Relaxed surfaces of Ru2LaGe2 (I4/mmm)

Miller indices refer to the conventional cell with roughly a = 4.3 Å, c = 10.2 Å. A slab's termination, or an adsorbate's site, needn't be the most stable one. Unless it was free, the lattice is the bulk crystal's, which may come from another functional.

A (001) slab with N added as an adsorbate (8 Ge, 4 La, 1 N and 8 Ru atoms), relaxed in RPBE with the first 13 atoms held:
21
Lattice="6.1589 0 0 0 6.1589 0 0 0 25.9098" pbc="T T F"
La 0 0 7.068
Ge 3.079 0 7.958
Ge 0 3.079 7.958
Ru 1.562 1.562 9.162
Ru 4.597 1.562 9.162
Ru 1.562 4.597 9.162
Ru 4.597 4.597 9.162
Ge 0 0 10.302
Ge 3.079 3.079 10.367
La 3.079 0 11.705
La 0 3.079 11.705
Ge 0 0 13.043
Ge 3.079 3.079 13.108
Ru 1.553 1.501 14.163
Ru 4.634 1.526 14.229
Ru 4.634 4.633 14.229
Ru 1.553 4.657 14.163
Ge 3.093 0 15.355
Ge 0.034 3.079 15.395
La 2.818 3.079 16.789
N 0.736 3.079 17.101

A (001) slab (8 Ge, 4 La and 8 Ru atoms), relaxed in RPBE with the first 13 atoms held:
20
Lattice="6.1589 0 0 0 6.1589 0 0 0 25.9098" pbc="T T F"
La 0 0 7.068
Ge 3.079 0 7.958
Ge 0 3.079 7.958
Ru 1.562 1.562 9.162
Ru 4.597 1.562 9.162
Ru 1.562 4.597 9.162
Ru 4.597 4.597 9.162
Ge 0 0 10.302
Ge 3.079 3.079 10.367
La 3.079 0 11.705
La 0 3.079 11.705
Ge 0 0 13.043
Ge 3.079 3.079 13.108
Ru 1.52 1.515 14.247
Ru 4.639 1.516 14.247
Ru 1.516 4.639 14.247
Ru 4.643 4.639 14.247
Ge 0 3.076 15.45
Ge 3.079 6.156 15.45
La 3.08 3.074 16.34
